Relaxed structures: amorphous Zr95Ti5 oxide

A learned potential made each cell by melting and quenching, and DFT then relaxed it at 0 K.

A cell of the glass, with its volume free (O66Ti2Zr31), relaxed in r2SCAN+rVV10:
99
Lattice="10.6937 0 0 0 10.6937 0 0 0 10.6937" pbc="T T T"
O 8.449 3.044 0.062
O 8.091 0.435 0.205
O 0.042 8.061 0.171
O 5.551 8.961 0.201
O 4.976 0.833 0.294
O 1.376 5.827 0.322
O 3.317 3.75 0.429
O 2.658 9.707 0.452
Ti 3.139 5.544 0.654
O 9.486 5.523 0.875
O 6.124 3.096 1.036
O 4.66 6.563 1.035
O 8.193 8.442 1.011
O 2.384 1.588 1.142
O 0.255 3.115 1.093
Zr 9.685 1.468 1.241
Zr 7.585 4.669 1.254
O 10.663 10.325 1.26
Zr 4.326 2.337 1.725
Zr 0.607 4.936 2.059
Zr 9.869 8.399 2.109
Zr 5.28 9.728 2.108
Zr 2.052 0.081 2.487
O 2.798 5.686 2.538
O 6.565 0.421 2.568
O 3.986 0.504 2.785
O 8.799 2.216 2.92
O 0.396 6.841 2.915
O 6.536 5.22 2.954
Zr 5.043 6.714 3.029
O 3.708 8.399 3.022
O 1.023 9.17 3.242
O 0.425 1.114 3.273
O 6.269 8.326 3.311
O 4.332 3.358 3.436
O 1.431 3.605 3.406
O 9.683 4.606 3.358
O 8.756 7.267 3.599
O 9.022 9.861 3.644
Zr 7.649 0.899 4.122
Zr 2.15 7.637 4.191
Zr 10.41 2.892 4.285
Zr 2.929 4.288 4.69
O 4.423 5.803 4.651
Zr 10.074 6.137 4.748
Zr 6.054 4.173 4.799
O 1.475 5.813 4.934
Zr 7.765 8.465 4.892
Zr 0.107 10.277 4.861
O 2.129 0.204 4.965
O 6.904 2.457 4.965
O 9.51 1.301 5.386
O 0.418 8.204 5.44
O 6.672 10.289 5.511
O 1.752 2.859 5.828
O 10.201 4.341 5.829
O 7.273 5.139 5.95
O 3.068 7.974 5.987
O 4.528 3.562 6.099
O 8.965 7.112 6.23
O 6.391 7.785 6.208
O 9.053 9.655 6.305
Zr 2.347 1.03 6.824
O 2.801 5.246 6.989
O 0.597 10.661 6.961
Zr 5.697 9.491 7.162
Zr 0.966 4.276 7.296
O 4.06 0.071 7.354
Zr 9.393 0.806 7.432
Zr 10.281 8.376 7.417
Zr 7.509 6.325 7.544
O 10.461 2.498 7.682
Zr 2.676 7.206 7.734
O 0.613 6.353 7.848
Zr 4.345 4.131 8.014
O 5.659 5.712 8.175
O 2.518 3.026 8.325
O 8.082 1.98 8.438
O 1.367 8.637 8.526
O 8.743 4.902 8.583
O 6.732 8.09 8.636
O 4.195 8.453 8.598
O 9.047 7.47 8.841
O 6.309 10.563 8.842
O 5.392 2.752 8.917
O 9.59 9.917 8.857
Ti 9.31 3.292 9.075
O 2.267 0.621 9.154
O 0.361 4.166 9.37
O 3.533 6.018 9.468
Zr 4.037 10.303 9.654
Zr 10.323 6.236 9.885
Zr 5.364 7.038 9.851
O 10.661 1.315 10.014
Zr 7.859 9.268 9.989
Zr 6.68 1.802 10.094
Zr 0.811 9.925 10.1
Zr 1.627 2.517 10.177
O 6.886 5.844 10.613

A cell of the glass, with its volume free (O66TiZr32), relaxed in r2SCAN+rVV10:
99
Lattice="10.4958 0 0 0 10.4958 0 0 0 10.4958" pbc="T T T"
O 3.532 8.842 0.077
Zr 3.386 2.308 0.286
Zr 8.49 8.847 0.285
O 1.537 3.527 0.359
Zr 10.386 2.245 0.468
O 6.557 7.854 0.462
Zr 6.884 1.393 0.628
Zr 3.342 6.855 0.646
O 0.084 8.497 0.636
Zr 1.811 9.783 0.685
O 5.76 10.23 1.012
O 5.333 2.777 1.12
O 5.008 5.717 1.139
O 8.564 0.092 1.276
O 8.504 2.652 1.348
O 7.397 5.259 1.42
O 3.262 0.429 1.879
O 0.581 0.477 1.973
O 8.551 7.712 1.971
O 2.018 8.026 2.064
O 2.884 5.598 2.326
O 3.001 2.977 2.39
O 4.519 8.05 2.416
Zr 6.546 6.96 2.455
O 0.209 2.852 2.597
Zr 4.802 4.137 2.641
O 10.388 5.618 2.551
Zr 10.484 7.66 2.595
Zr 8.553 4.332 2.804
Zr 5.131 10.045 2.837
O 6.826 1.066 2.878
Zr 9.044 0.767 3.197
Zr 1.452 4.38 3.18
Zr 1.958 1.265 3.329
O 6.676 3.73 3.623
O 6.623 8.775 3.553
O 5.154 5.993 3.778
Zr 3.244 7.23 3.839
O 7.821 6.013 3.912
O 9.704 9.214 3.853
O 8.694 2.568 4.261
O 1.186 7.624 4.433
O 2.506 10.108 4.43
O 4.928 0.669 4.549
O 4.502 3.575 4.548
O 0.24 0.895 4.609
O 1.883 2.845 4.772
O 2.404 5.479 4.779
Zr 6.638 1.829 4.949
O 8.005 0.254 5.01
O 10.428 4.509 5.001
Zr 7.972 8.657 5.056
Zr 6.394 5.083 5.325
O 4.034 8.226 5.468
Zr 0.827 9.442 5.579
Zr 10.336 2.596 5.696
O 9.502 7.486 5.891
Zr 0.723 6.167 6.008
O 6.592 7.134 6.003
Zr 3.241 3.813 6.068
Zr 3.98 10.449 6.246
O 6.375 3.28 6.416
O 4.655 5.365 6.539
O 8.05 5.126 6.698
O 3.855 1.99 6.787
O 2.076 0.054 6.868
O 6.186 0.831 6.946
O 8.825 2.329 7.012
O 1.407 7.921 7.015
O 7.777 9.106 6.986
O 10.133 10.427 7.046
O 2.073 5.056 7.213
Zr 4.846 7.268 7.167
O 1.02 2.534 7.578
Zr 8.246 7.014 7.577
Zr 8.18 0.439 7.805
O 4.503 9.256 7.822
O 10.38 5.925 7.945
Zr 5.321 2.426 8.188
Ti 0.899 0.678 8.294
Zr 8.145 3.88 8.319
O 6.44 7.502 8.51
O 6.116 4.24 8.877
Zr 0.681 7.646 8.919
Zr 1.28 4.336 8.956
O 9.26 8.23 8.958
O 7.298 2.092 9.124
O 3.488 3.404 9.102
O 1.403 9.506 9.16
O 8.162 5.739 9.28
O 4.349 6.736 9.301
O 9.805 0.891 9.367
O 9.892 3.629 9.493
O 7.26 10.101 9.534
O 4.772 1.043 9.618
Zr 5.357 9.214 9.679
Zr 6.266 5.898 9.982
O 1.706 6.224 10
O 1.759 1.169 10.14

A cell of the glass, with its volume free (O66Ti2Zr31), relaxed in r2SCAN+rVV10:
99
Lattice="10.6423 0 0 0 10.6423 0 0 0 10.6423" pbc="T T T"
O 4.469 3.117 0.006
O 2.871 0.613 0.133
O 2.401 8.355 0.203
O 9.796 4.087 0.594
O 2.695 5.89 0.562
O 5.018 8.227 0.612
O 10.292 6.706 0.682
Zr 7.181 1.215 1.027
O 1.601 3.711 0.955
Zr 9.404 8.648 0.967
O 5.176 5.244 1.12
O 7.399 9.813 1.121
O 9.22 1.646 1.17
Ti 3.515 4.114 1.265
O 7.796 7.45 1.539
Zr 8.634 5.6 1.562
Zr 2.978 7.417 2.017
Zr 3.109 0.525 2.172
Zr 0.131 2.802 2.305
O 7.174 4.363 2.264
O 3.673 2.553 2.367
O 10.335 9.52 2.387
Zr 6.231 8.38 2.467
O 5.082 10.289 2.546
O 1.343 1.295 2.688
O 2.48 9.279 2.86
O 6.831 1.601 2.985
Ti 5.604 5.379 3.016
O 3.679 4.933 3.069
O 1.464 6.817 3.096
O 4.682 7.229 3.07
O 9.577 4.429 3.205
O 9.67 7.089 3.576
O 6.939 6.58 3.723
Zr 7.818 3.238 3.828
O 1.353 3.853 3.849
O 9.423 1.883 3.853
Zr 0.697 8.762 3.911
O 6.99 9.271 4.182
Zr 5.832 0.323 4.33
Zr 3.258 3.241 4.324
O 5.776 3.937 4.281
O 3.938 1.197 4.406
Zr 0.364 5.635 4.408
O 9.556 9.375 4.904
Zr 8.318 7.706 5.039
Zr 9.996 0.695 5.331
O 1.241 10.449 5.298
O 1.043 7.411 5.485
O 4.574 9.626 5.548
O 7.982 4.044 5.643
O 6.608 1.791 5.765
O 9.488 6.027 5.9
O 2.374 2.256 6.013
O 4.107 4.276 6.039
Zr 3.114 0.351 6.163
O 10.359 2.56 6.341
Zr 6.095 3.843 6.447
O 6.789 7.314 6.456
O 1.053 4.992 6.578
O 8.738 0.356 6.888
Zr 5.166 8.343 7.01
Zr 9.441 4.262 7.119
O 3.749 6.944 7.175
O 9.088 8.14 7.25
Zr 0.333 7.127 7.322
O 4.726 0.864 7.429
Zr 2.977 5.088 7.505
Zr 1.173 2.323 7.749
Zr 6.887 1.126 7.8
O 6.931 5.069 7.86
O 6.533 9.735 7.932
O 0.748 9.04 7.975
O 2.38 0.682 8.143
O 8.295 2.829 8.08
O 5.664 2.89 8.292
Zr 7.794 6.843 8.409
O 9.688 5.905 8.514
Zr 9.439 9.857 8.489
O 2.751 3.298 8.575
O 3.719 9.059 8.688
O 1.734 6.355 8.821
O 10.609 1.08 8.886
O 0.099 3.694 8.892
O 5.834 7.507 8.952
O 4.345 5.312 9.069
Zr 4.032 1.682 9.212
O 8.118 0.562 9.521
Zr 3.795 7.216 9.637
Zr 1.845 9.821 9.597
O 8.258 8.496 9.669
Zr 9.287 2.444 9.847
Zr 6.06 4.409 9.889
Zr 6.296 9.309 9.983
O 5.639 0.62 10.153
O 7.625 5.659 10.31
O 10.556 9.61 10.29
Zr 0.745 5.247 10.382
O 7.277 2.877 10.542

A cell of the glass, with its volume free (O66Ti2Zr31), relaxed in r2SCAN+rVV10:
99
Lattice="10.5412 0 0 0 10.5412 0 0 0 10.5412" pbc="T T T"
Zr 0.719 6.422 0.283
O 8.662 10.25 0.278
Zr 8.569 4.097 0.548
Zr 1.62 1.573 0.552
O 6.333 1.179 0.712
Zr 6.012 6.56 0.744
Zr 6.789 9.579 0.83
O 4.811 8.449 0.896
Zr 10.538 9.458 0.987
Zr 3.727 4.114 1.086
O 2.287 9.888 1.093
O 2.121 5.436 1.527
O 3.327 2.087 1.647
O 9.923 5.607 1.836
O 8.538 2.683 1.93
O 5.585 3.537 1.854
O 0.955 7.816 1.896
O 0.215 0.712 1.999
O 7.347 5.414 1.962
O 4.564 6.008 2.117
Zr 3.037 7.782 2.248
O 6.768 7.807 2.427
O 1.166 3.135 2.591
O 9.307 8.632 2.638
Zr 6.752 1.883 2.67
O 6.802 10.363 2.679
Zr 8.491 6.791 3.149
Zr 0.95 5.058 3.331
Zr 5.816 4.908 3.46
Zr 10.127 1.968 3.585
O 4.388 8.502 3.649
Zr 3.119 2.075 3.687
O 3.669 4.046 3.689
O 2.142 9.33 3.716
O 2.335 6.779 3.908
O 4.939 1.163 3.959
O 8.187 1.364 4.111
O 9.734 3.988 4.066
Zr 0.327 8.662 4.05
Zr 6.183 9.147 4.119
O 6.421 3.226 4.351
O 1.443 1.443 4.514
O 10.224 6.649 4.454
O 7.592 5.52 4.665
O 7.655 8.006 4.874
O 10.1 10.33 4.923
O 5.052 5.859 5.107
O 1.511 4.758 5.315
Zr 3.148 8.451 5.402
Zr 5.615 1.958 5.815
O 9.926 2.159 5.819
Zr 8.701 3.907 5.832
Zr 3.464 4.729 5.799
O 6.54 10.516 5.817
O 3.552 2.521 5.855
O 1.062 8.408 5.979
O 5.219 8.376 6.013
Zr 8.54 0.629 6.118
Zr 6.648 6.712 6.196
Zr 1.123 0.62 6.339
O 2.927 10.26 6.321
Zr 0.637 6.444 6.439
O 7.533 2.405 6.588
O 2.812 6.675 6.615
O 5.263 3.71 7.017
O 10.178 4.53 7.085
O 9.581 7.158 7.341
O 7.525 5.208 7.396
O 9.989 0.201 7.541
O 5.121 1.127 7.735
O 1.483 2.142 7.727
Zr 5.826 9.553 7.653
O 2.881 4.381 7.824
O 5.205 6.154 7.787
O 7.15 8.036 7.776
Zr 3.526 2.409 8.205
O 7.536 0.369 8.299
O 3.982 8.525 8.37
Ti 5.943 4.658 8.479
Zr 0.8 3.927 8.64
O 1.304 6.031 8.739
Zr 3.331 6.562 8.68
Zr 8.542 6.871 8.957
Zr 9.325 0.933 9.337
Ti 6.301 1.54 9.458
O 5.165 3.067 9.498
O 3.109 0.931 9.618
O 7.865 2.593 9.649
O 5.597 10.099 9.68
O 9.822 5.159 9.803
O 0.551 0.107 9.949
O 7.177 5.292 9.947
O 10.427 2.632 10.09
O 2.377 3.414 10.124
O 4.535 5.481 10.093
Zr 3.563 9.523 10.128
O 9.979 7.85 10.174
O 2.568 7.546 10.394
O 7.293 7.848 10.366

A cell of the glass, with its volume free (O66TiZr32), relaxed in r2SCAN+rVV10:
99
Lattice="10.5307 0 0 0 10.5307 0 0 0 10.5307" pbc="T T T"
O 6.733 0.579 0.093
O 7.988 2.734 0.333
O 0.371 8.767 0.266
O 2.919 4.3 0.413
O 0.886 2.885 0.48
Zr 8.976 7.825 0.49
O 4.34 1.899 0.57
O 2.099 0.683 0.681
O 4.357 6.882 0.657
Zr 2.152 7.905 0.849
O 5.837 4.238 0.856
O 6.791 7.841 1.244
O 3.779 9.217 1.221
Zr 7.928 4.468 1.416
Zr 0.327 10.5 1.411
Zr 0.755 4.76 1.453
Zr 4.207 5.122 1.688
O 9.864 6.48 1.779
Zr 7.786 0.704 1.891
O 8.967 9.369 1.878
Zr 3.683 0.584 2.001
O 1.954 6.306 2.332
Zr 5.291 8.344 2.374
O 5.835 10.426 2.356
O 9.736 1.261 2.541
O 1.341 9.044 2.587
O 9.547 4.052 2.712
O 7.138 2.456 2.796
O 1.545 3.494 3.186
O 4.452 6.736 3.205
O 7.058 5.042 3.258
Zr 0.256 7.393 3.505
O 1.811 0.936 3.561
O 4.558 1.803 3.603
O 4.204 4.291 3.59
O 3.951 9.666 3.743
Zr 10.462 2.474 3.931
O 8.64 7.288 3.892
O 7.754 0.018 3.992
Zr 6 3.425 4.151
Zr 5.719 0.144 4.497
O 6.262 8.547 4.454
Zr 8.582 5.393 4.638
O 0.156 5.737 4.61
Zr 2.93 2.807 4.665
O 1.948 7.721 4.67
Ti 8.335 8.951 4.657
Zr 2.231 9.756 4.726
Zr 3.455 6.418 4.909
O 10.231 8.92 4.978
O 9.484 3.675 5.353
O 6.541 1.806 5.541
O 9.485 1.253 5.645
O 2.511 4.772 5.557
O 3.389 0.886 5.732
O 1.189 2.54 5.823
O 7.12 4.309 5.796
O 5.209 6.142 5.94
O 4.606 3.298 6.054
O 3.786 8.179 6.23
O 8.013 8.55 6.423
Zr 0.663 4.629 6.495
O 5.493 10.103 6.49
Zr 8.157 2.573 6.602
O 9.234 6.088 6.635
Zr 5.952 8.009 6.572
O 1.525 9.659 6.79
Zr 0.269 0.769 7.143
Zr 4.779 1.49 7.16
Zr 10.195 7.942 7.163
O 1.264 6.494 7.342
Zr 5.508 4.711 7.432
O 9.756 3.881 7.938
Zr 3.339 9.236 7.941
O 6.806 6.462 7.955
O 9.757 9.722 7.999
O 9.035 1.549 8.13
O 6.559 1.301 8.235
O 1.928 4.041 8.287
O 7.105 3.838 8.421
O 5.222 8.54 8.492
O 3.513 0.645 8.55
Zr 8.599 5.484 8.612
O 4.553 3.043 8.674
O 0.986 1.639 8.777
O 4.481 5.826 8.769
Zr 2.441 5.827 8.953
O 9.647 7.177 8.981
Zr 7.969 10.5 9.067
O 2.592 8.055 9.294
O 7.621 8.632 9.587
Zr 2.635 2.383 9.834
Zr 9.871 2.659 9.756
Zr 5.97 7.215 9.844
Zr 6.049 2.461 10.058
O 7.646 6.011 10.438
O 9.38 0.63 10.521
O 9.618 4.586 10.482
O 1.285 6.189 10.488

A cell of the glass, with its volume free (O66Ti2Zr31), relaxed in r2SCAN+rVV10:
99
Lattice="10.5682 0 0 0 10.5682 0 0 0 10.5682" pbc="T T T"
O 9.564 0.887 0.229
O 10.42 3.35 0.155
Zr 5.66 9.582 0.335
Zr 2.199 9.064 0.595
O 2.738 2.932 0.731
O 7.963 9.504 0.887
Zr 0.842 1.776 1.036
O 0.893 5.647 1.195
O 5.235 3.052 1.333
O 8.03 3.142 1.414
O 9.855 7.311 1.592
Zr 9.618 4.544 1.661
Zr 6.452 4.622 1.665
O 3.984 9.613 1.701
O 6.129 0.488 1.805
Zr 8.178 0.991 1.84
Zr 2.608 4.688 1.788
O 2.701 7.384 1.934
O 6.127 8.012 1.861
Zr 4.154 1.443 2.055
O 4.615 5.576 2.228
O 2.181 0.988 2.463
O 0.798 3.515 2.491
O 7.902 5.937 2.509
Zr 8.172 8.113 2.47
O 1.026 9.174 2.451
O 10.126 1.207 2.726
Zr 4.469 7.738 2.902
Zr 0.91 7.162 3.043
O 3.456 3.127 3.317
O 7.958 9.918 3.385
O 7.455 1.609 3.712
O 6.173 3.946 3.671
O 9.019 3.992 3.702
O 2.41 5.422 3.668
Zr 0.904 0.071 3.8
O 4.87 1.125 4.078
O 9.645 7.935 4.07
Ti 6.427 10.54 4.246
Zr 4.329 4.674 4.289
O 0.044 5.648 4.296
O 5.217 9.11 4.322
Zr 0.409 3.498 4.513
Zr 8.536 5.945 4.608
Ti 7.643 3.053 4.701
O 4.754 6.652 4.723
O 7.369 7.622 4.746
O 1.725 7.733 4.928
O 2.675 10.288 4.929
O 1.45 1.876 5.21
Zr 3.564 1.599 5.507
O 10.369 10.23 5.496
O 9.472 2.537 5.617
O 7.288 4.8 5.667
O 6.956 10.136 5.988
O 6.699 2.358 6.138
O 4.249 3.635 6.074
Zr 5.717 7.925 6.054
O 1.279 4.359 6.173
Zr 0.809 6.368 6.22
Zr 9.003 8.64 6.158
O 9.334 6.56 6.376
Zr 2.14 9.121 6.447
Zr 10.335 1.255 6.973
O 4.459 0.719 7.088
O 0.415 8.226 7.142
O 3.953 8.425 7.127
Zr 6.107 4.135 7.169
O 7.291 7.9 7.345
O 2.53 6.216 7.409
O 1.653 0.236 7.554
O 5.437 6.088 7.61
Zr 6.928 0.945 7.68
O 9.04 10.226 7.676
O 0.501 2.803 8.133
Zr 2.027 4.279 8.131
O 8.627 2.033 8.164
O 7.802 4.756 8.173
O 3.165 2.64 8.563
O 5.938 2.644 8.574
O 0.277 5.372 8.628
Zr 3.269 0.613 8.866
Zr 3.818 7.099 8.86
Zr 9.425 3.785 9.006
Zr 7.181 6.534 9.026
O 6.813 10.377 9.329
O 8.783 7.733 9.429
O 3.409 5.039 9.622
O 3.756 9.257 9.658
Zr 9.057 9.785 9.729
O 5.654 7.626 9.833
O 2.073 7.371 9.926
Zr 4.61 3.312 10.007
Zr 10.554 6.886 10.161
O 6.056 4.906 10.255
O 0.231 8.959 10.301
O 1.831 0.446 10.399
O 4.511 1.092 10.435
O 8.896 5.385 10.452
